Relaxed crystal structures

Rb2Bi4Se7 (P21/m), relaxed in r2SCAN:
{"group": "P2_1/m", "cell": {"a": 13.184, "b": 4.236, "c": 15.211, "beta": 93.04}, "sites": [["Rb", "2e", 0.063, 0.25, 0.1858], ["Rb", "2e", 0.6751, 0.25, 0.6238], ["Bi", "2e", 0.3354, 0.25, 0.7207], ["Bi", "2e", 0.4406, 0.25, 0.1258], ["Bi", "2e", 0.7695, 0.25, 0.0479], ["Bi", "2e", 0.8928, 0.25, 0.4302], ["Se", "2e", 0.0947, 0.25, 0.9633], ["Se", "2e", 0.2579, 0.25, 0.5414], ["Se", "2e", 0.407, 0.25, 0.9147], ["Se", "2e", 0.5062, 0.25, 0.3032], ["Se", "2e", 0.7123, 0.25, 0.8554], ["Se", "2e", 0.8068, 0.25, 0.2408], ["Se", "2e", 0.9564, 0.25, 0.612]]}

TlBiSe2 (R-3m), relaxed in r2SCANh:
{"group": "R-3m", "cell": {"a": 4.27, "c": 22.931}, "sites": [["Tl", "3a", 0, 0, 0], ["Bi", "3b", 0, 0, 0.5], ["Se", "6c", 0, 0, 0.238]]}

Cs3BiSe3 (P213), relaxed in r2SCAN:
{"group": "P2_13", "cell": {"a": 10.723}, "sites": [["Cs", "4a", 0.0705, 0.0705, 0.0705], ["Cs", "4a", 0.3109, 0.3109, 0.3109], ["Cs", "4a", 0.8207, 0.8207, 0.8207], ["Bi", "4a", 0.528, 0.528, 0.528], ["Se", "12b", 0.0032, 0.2083, 0.3971]]}

Pb7Bi4Se13 (C2/m), relaxed in r2SCAN:
{"group": "C2/m", "cell": {"a": 14.183, "b": 4.256, "c": 23.895, "beta": 96.77}, "sites": [["Pb", "2a", 0, 0, 0], ["Pb", "4i", 0.1456, 0, 0.5422], ["Pb", "4i", 0.2582, 0, 0.2861], ["Pb", "4i", 0.4785, 0, 0.1621], ["Bi", "4i", 0.2569, 0, 0.9138], ["Bi", "4i", 0.4398, 0, 0.6233], ["Se", "2d", 0, 0.5, 0.5], ["Se", "4i", 0.0762, 0, 0.6509], ["Se", "4i", 0.1214, 0, 0.1166], ["Se", "4i", 0.1513, 0, 0.8085], ["Se", "4i", 0.2091, 0, 0.4077], ["Se", "4i", 0.368, 0, 0.0409], ["Se", "4i", 0.3838, 0, 0.7307]]}

Cs2Bi4Se7 (P21/m), relaxed in r2SCAN:
{"group": "P2_1/m", "cell": {"a": 13.439, "b": 4.246, "c": 15.529, "beta": 94.61}, "sites": [["Cs", "2e", 0.0682, 0.25, 0.1876], ["Cs", "2e", 0.67, 0.25, 0.6217], ["Bi", "2e", 0.3304, 0.25, 0.7253], ["Bi", "2e", 0.446, 0.25, 0.1224], ["Bi", "2e", 0.7678, 0.25, 0.0495], ["Bi", "2e", 0.8942, 0.25, 0.4282], ["Se", "2e", 0.0993, 0.25, 0.9624], ["Se", "2e", 0.2539, 0.25, 0.5481], ["Se", "2e", 0.4045, 0.25, 0.9168], ["Se", "2e", 0.5155, 0.25, 0.2972], ["Se", "2e", 0.7024, 0.25, 0.8604], ["Se", "2e", 0.8087, 0.25, 0.2391], ["Se", "2e", 0.9567, 0.25, 0.6068]]}

Cs3Bi7Se12 (Cm), relaxed in r2SCAN:
{"group": "Cm", "cell": {"a": 27.573, "b": 4.229, "c": 13.42, "beta": 107.8}, "sites": [["Cs", "2a", 0, 0, 0], ["Cs", "2a", 0.2734, 0, 0.7512], ["Cs", "2a", 0.6156, 0, 0.3163], ["Bi", "2a", 0.1393, 0, 0.8882], ["Bi", "2a", 0.3214, 0, 0.4041], ["Bi", "2a", 0.3617, 0, 0.098], ["Bi", "2a", 0.5554, 0, 0.6267], ["Bi", "2a", 0.7276, 0, 0.1437], ["Bi", "2a", 0.9172, 0, 0.6627], ["Bi", "2a", 0.962, 0, 0.3614], ["Se", "2a", 0.0339, 0, 0.7576], ["Se", "2a", 0.066, 0, 0.477], ["Se", "2a", 0.2176, 0, 0.2939], ["Se", "2a", 0.2473, 0, 1.0101], ["Se", "2a", 0.4095, 0, 0.7919], ["Se", "2a", 0.4411, 0, 0.5013], ["Se", "2a", 0.4714, 0, 0.215], ["Se", "2a", 0.6208, 0, 0.0311], ["Se", "2a", 0.6593, 0, 0.7518], ["Se", "2a", 0.8113, 0, 0.5472], ["Se", "2a", 0.842, 0, 0.2624], ["Se", "2a", 0.8665, 0, 0.9665]]}

K2Bi8Se13 (C2/m), relaxed in r2SCAN:
{"group": "C2/m", "cell": {"a": 27.483, "b": 4.192, "c": 12.287, "beta": 92.43}, "sites": [["K", "4i", 0.4121, 0, 0.4456], ["Bi", "4i", 0.0751, 0, 0.2058], ["Bi", "4i", 0.1886, 0, 0.9559], ["Bi", "4i", 0.2825, 0, 0.6304], ["Bi", "4i", 0.4415, 0, 0.1186], ["Se", "2a", 0, 0, 0], ["Se", "4i", 0.1095, 0, 0.7752], ["Se", "4i", 0.1403, 0, 0.3831], ["Se", "4i", 0.2563, 0, 0.1409], ["Se", "4i", 0.2902, 0, 0.4116], ["Se", "4i", 0.3708, 0, 0.929], ["Se", "4i", 0.481, 0, 0.7004]]}

RbBi4Se7 (C2/m), relaxed in r2SCAN:
{"group": "C2/m", "cell": {"a": 23.441, "b": 4.224, "c": 19.713, "beta": 123.92}, "sites": [["Rb", "4i", 0.0335, 0, 0.3457], ["Bi", "4i", 0.1345, 0, 0.0637], ["Bi", "4i", 0.2007, 0, 0.7335], ["Bi", "4i", 0.2702, 0, 0.4277], ["Bi", "4i", 0.3468, 0, 0.1147], ["Se", "4i", 0.0684, 0, 0.875], ["Se", "4i", 0.1396, 0, 0.5634], ["Se", "4i", 0.1989, 0, 0.2344], ["Se", "4i", 0.2688, 0, 0.9212], ["Se", "4i", 0.3299, 0, 0.5929], ["Se", "4i", 0.395, 0, 0.2797], ["Se", "4i", 0.4518, 0, 0.9312]]}

CsBi4Se7 (C2/m), relaxed in r2SCAN:
{"group": "C2/m", "cell": {"a": 23.608, "b": 4.233, "c": 19.705, "beta": 122.24}, "sites": [["Cs", "4i", 0.0301, 0, 0.3471], ["Bi", "4i", 0.1334, 0, 0.0648], ["Bi", "4i", 0.2078, 0, 0.7384], ["Bi", "4i", 0.2688, 0, 0.426], ["Bi", "4i", 0.3419, 0, 0.1105], ["Se", "4i", 0.0746, 0, 0.8802], ["Se", "4i", 0.1439, 0, 0.57], ["Se", "4i", 0.1938, 0, 0.2331], ["Se", "4i", 0.2714, 0, 0.922], ["Se", "4i", 0.3272, 0, 0.5887], ["Se", "4i", 0.385, 0, 0.2723], ["Se", "4i", 0.4539, 0, 0.9326]]}
